Relaxed structures from a DFT study of the etch step (*N)3Si(NH2) + HF(g) + HF(g) → (*N)2SiF(NH2) + *NH + HF(g) (HF breaking the Si-N back bond, with a second HF as the proton's relay) on amorphous Si3N4 with 4.3 NH2 and 4.3 NH per nm²

They can include metastable forms, forms that only their symmetry keeps from distorting, and reference structures, such as a clean host or a free molecule. Many lattices were held, and may come from another functional. Learned potentials proposed many of the starting structures, and made any amorphous part.

A slab (1 F, 29 H, 46 N and 31 Si atoms), relaxed in r2SCAN+rVV10 with the first 39 atoms held:
107
Lattice="10.7284 0 0 0.5929 10.8538 0 0 0 22.5" pbc="T T F"
H 2.188 4.547 6
H 5.754 2.33 6.18
H 10.494 4.261 6.169
H 3.997 7.335 6.398
H 6.981 8.052 6.418
H 3.483 2.948 6.589
H 6.258 10.457 6.727
H 5.228 4.859 6.786
Si 1.007 4.577 6.898
H 1.956 8.568 7.009
H 10.335 1.802 7.179
N 3.734 6.919 7.282
Si 5.192 1.868 7.478
N 3.711 2.662 7.536
N 8.811 6.255 7.483
H 2.967 10.382 7.474
N 5.474 0.144 7.553
H 8.732 0.884 7.606
H 11.187 8.916 7.608
N 0.959 6.191 7.706
Si 7.428 7.49 7.714
N 8.138 0.096 7.828
Si 4.791 5.75 7.882
Si 2.231 7.385 7.867
N 10.335 8.554 8.019
N 1.193 3.546 8.275
Si 10.277 6.88 8.401
N 3.258 10.443 8.433
Si 10.619 2.415 8.501
N 6.178 6.616 8.522
Si 6.697 0.455 8.707
N 6.376 2.136 8.839
Si 2.889 3.427 8.774
Si 9.291 9.658 8.783
Si 8.696 4.95 8.914
N 7.897 8.588 8.904
N 9.094 3.269 8.985
N 3.942 4.813 9.137
N 2.371 7.853 9.543
Si 2.257 0.788 9.62
N 0.538 1.142 9.559
Si 3.495 9.256 9.627
Si 7.489 3.028 9.84
N 9.807 5.974 9.778
N 7.281 4.741 9.901
N 3.038 2.271 10.02
N 4.991 8.623 10.002
Si 6.65 8.919 10.047
Si 6.453 6.213 10.218
N 7.111 10.531 10.347
N 9.651 10.531 10.316
Si 3.974 5.112 10.817
N 3.433 10.553 10.802
Si 10.532 0.275 10.904
H 0.264 3.676 10.975
Si 1.993 7.08 11.133
N 7.071 7.597 11.101
N 5.057 6.293 11.262
N 7.731 2.408 11.449
N 2.402 5.379 11.428
Si 10.054 5.733 11.44
N 4.702 3.772 11.522
Si 8.437 10.332 11.513
Si 3.684 2.457 11.615
N 10.283 4.032 11.609
Si 4.714 7.956 11.625
N 0.969 9.692 11.608
N 0.398 7.054 11.726
N 4.75 1.255 12.212
N 3.051 8.03 12.156
N 10.518 1.391 12.257
Si 9.355 2.729 12.262
Si 4.373 10.709 12.262
H 5.241 3.964 12.362
Si 10.659 8.563 12.412
N 8.983 8.864 12.374
Si 6.437 1.736 12.533
N 8.786 6.04 12.548
Si 7.953 7.507 12.548
N 5.269 9.289 12.597
N 2.353 2.796 12.711
Si 2.14 9.408 12.843
N 7.39 0.37 12.914
Si 2.266 4.514 12.979
Si 1.296 1.504 13.245
H 8.589 5.314 13.231
N 2.34 0.035 13.293
H 5.813 9.145 13.443
F 0.947 4.99 13.748
H 7.885 10.646 13.738
N 6.17 2.874 13.807
N 8.998 3.226 13.888
N 0.878 8.798 13.871
N 7.041 7.64 14.027
H 4.38 4.564 14.086
N 3.449 4.953 14.145
H 6.968 3.371 14.185
H 6.363 6.904 14.196
H 9.88 3.5 14.321
H 3.495 5.936 14.383
H 8.656 2.455 14.454
H 5.494 2.612 14.512
H 1.009 8.064 14.555
N 0.785 1.925 14.831
H 7.632 7.71 14.848
H 0.157 1.26 15.267
H 1.545 2.124 15.471

A slab (1 F, 29 H, 46 N and 31 Si atoms), relaxed in r2SCAN+rVV10 with the first 39 atoms held:
107
Lattice="10.7284 0 0 0.5929 10.8538 0 0 0 22.5" pbc="T T F"
H 2.188 4.547 6
H 5.754 2.33 6.18
H 10.494 4.261 6.169
H 3.997 7.335 6.398
H 6.981 8.052 6.418
H 3.483 2.948 6.589
H 6.258 10.457 6.727
H 5.228 4.859 6.786
Si 1.007 4.577 6.898
H 1.956 8.568 7.009
H 10.335 1.802 7.179
N 3.734 6.919 7.282
Si 5.192 1.868 7.478
N 3.711 2.662 7.536
N 8.811 6.255 7.483
H 2.967 10.382 7.474
N 5.474 0.144 7.553
H 8.732 0.884 7.606
H 11.187 8.916 7.608
N 0.959 6.191 7.706
Si 7.428 7.49 7.714
N 8.138 0.096 7.828
Si 4.791 5.75 7.882
Si 2.231 7.385 7.867
N 10.335 8.554 8.019
N 1.193 3.546 8.275
Si 10.277 6.88 8.401
N 3.258 10.443 8.433
Si 10.619 2.415 8.501
N 6.178 6.616 8.522
Si 6.697 0.455 8.707
N 6.376 2.136 8.839
Si 2.889 3.427 8.774
Si 9.291 9.658 8.783
Si 8.696 4.95 8.914
N 7.897 8.588 8.904
N 9.094 3.269 8.985
N 3.942 4.813 9.137
N 2.371 7.853 9.543
Si 2.257 0.79 9.618
N 0.538 1.142 9.558
Si 3.494 9.256 9.628
Si 7.489 3.029 9.838
N 9.808 5.973 9.78
N 7.28 4.741 9.901
N 3.042 2.271 10.018
N 4.991 8.627 10.003
Si 6.649 8.919 10.047
Si 6.453 6.215 10.216
N 7.11 10.532 10.347
N 9.649 10.529 10.316
Si 3.97 5.118 10.817
N 3.43 10.556 10.801
Si 10.529 0.275 10.902
H 0.271 3.68 10.996
Si 1.992 7.081 11.135
N 7.075 7.596 11.098
N 5.055 6.298 11.252
N 7.727 2.412 11.45
N 2.399 5.38 11.427
Si 10.053 5.736 11.444
Si 8.435 10.33 11.514
Si 3.676 2.456 11.618
N 4.676 3.785 11.554
N 10.285 4.037 11.624
Si 4.709 7.957 11.625
N 0.965 9.695 11.611
N 0.397 7.056 11.73
N 3.048 8.039 12.147
N 4.748 1.256 12.21
N 10.51 1.39 12.254
Si 9.351 2.73 12.263
Si 4.371 10.71 12.258
H 5.229 3.976 12.386
Si 10.657 8.565 12.415
N 8.98 8.864 12.38
Si 6.435 1.735 12.531
N 8.789 6.044 12.557
Si 7.946 7.507 12.551
N 5.271 9.292 12.592
N 2.337 2.791 12.699
Si 2.14 9.407 12.842
N 7.389 0.371 12.913
Si 2.287 4.514 12.977
Si 1.289 1.499 13.238
H 8.581 5.314 13.231
N 2.34 0.035 13.293
H 5.799 9.144 13.448
H 7.877 10.643 13.733
N 6.169 2.865 13.814
F 0.989 4.988 13.786
N 8.995 3.207 13.895
N 0.879 8.797 13.873
N 7.015 7.63 14.017
N 3.502 4.991 14.086
H 6.296 6.925 14.149
H 6.97 3.357 14.194
H 4.381 4.511 14.192
H 9.88 3.466 14.334
H 8.648 2.427 14.445
H 5.509 2.576 14.524
H 1.019 8.051 14.542
N 0.771 1.899 14.831
H 3.239 5.514 14.906
H 7.581 7.665 14.857
H 0.114 1.235 15.225
H 1.537 2.01 15.485

A slab (1 F, 29 H, 46 N and 31 Si atoms), relaxed in r2SCAN+rVV10 with the first 39 atoms held:
107
Lattice="10.7284 0 0 0.5929 10.8538 0 0 0 22.5" pbc="T T F"
H 2.188 4.547 6
H 5.754 2.33 6.18
H 10.494 4.26 6.169
H 3.997 7.335 6.398
H 6.981 8.052 6.418
H 3.483 2.948 6.589
H 6.258 10.457 6.727
H 5.228 4.858 6.786
Si 1.007 4.578 6.898
H 1.956 8.568 7.009
H 10.335 1.802 7.178
N 3.734 6.919 7.282
Si 5.192 1.868 7.478
N 3.711 2.662 7.536
N 8.811 6.255 7.483
H 2.967 10.382 7.474
N 5.474 0.144 7.553
H 8.732 0.884 7.606
H 11.187 8.916 7.608
N 0.959 6.191 7.706
Si 7.428 7.49 7.714
N 8.138 0.096 7.828
Si 4.791 5.75 7.882
Si 2.231 7.385 7.867
N 10.335 8.554 8.019
N 1.193 3.546 8.276
Si 10.277 6.88 8.401
N 3.258 10.443 8.433
Si 10.619 2.415 8.501
N 6.178 6.616 8.522
Si 6.696 0.455 8.708
N 6.376 2.136 8.84
Si 2.89 3.427 8.774
Si 9.291 9.658 8.783
Si 8.696 4.95 8.914
N 7.897 8.588 8.904
N 9.094 3.269 8.985
N 3.942 4.813 9.137
N 2.371 7.853 9.543
Si 2.258 0.79 9.622
N 0.539 1.141 9.558
Si 3.496 9.258 9.626
Si 7.487 3.028 9.844
N 9.807 5.977 9.777
N 7.28 4.742 9.899
N 3.035 2.278 10.03
N 4.993 8.626 9.998
Si 6.651 8.921 10.045
Si 6.452 6.212 10.217
N 7.112 10.531 10.345
N 9.652 10.524 10.316
Si 3.975 5.106 10.815
N 3.433 10.553 10.802
Si 10.53 0.274 10.904
H 0.247 3.678 10.935
Si 1.994 7.087 11.133
N 7.064 7.599 11.104
N 5.051 6.295 11.253
N 7.734 2.409 11.448
N 2.403 5.384 11.431
Si 10.053 5.733 11.436
N 4.712 3.775 11.537
Si 8.435 10.33 11.515
Si 3.685 2.461 11.627
N 10.291 4.032 11.596
Si 4.725 7.96 11.619
N 0.969 9.691 11.613
N 0.403 7.049 11.735
N 4.749 1.256 12.211
N 3.058 8.029 12.159
N 10.516 1.396 12.252
Si 9.351 2.737 12.256
Si 4.376 10.712 12.262
H 5.109 4.048 12.432
Si 10.659 8.561 12.418
N 8.983 8.859 12.378
Si 6.436 1.742 12.548
N 8.784 6.034 12.54
Si 7.952 7.501 12.55
N 5.272 9.292 12.595
N 2.356 2.796 12.738
Si 2.143 9.408 12.847
N 7.39 0.369 12.905
Si 2.226 4.518 12.958
Si 1.286 1.494 13.246
H 8.606 5.301 13.223
N 2.342 0.036 13.294
H 5.812 9.144 13.442
F 0.898 4.881 13.779
H 7.916 10.676 13.751
N 6.2 2.77 13.898
N 8.99 3.267 13.863
H 3.627 6.085 13.933
N 0.883 8.793 13.875
N 3.499 5.078 13.993
N 7.033 7.615 14.024
H 6.823 3.54 14.096
H 5.262 2.93 14.233
H 6.405 6.838 14.207
H 9.863 3.478 14.344
H 8.491 2.595 14.436
H 1.017 8.055 14.554
N 0.744 1.858 14.839
H 7.613 7.746 14.845
H 3.389 4.828 14.97
H 10.697 1.28 15.142
H 1.474 1.795 15.539
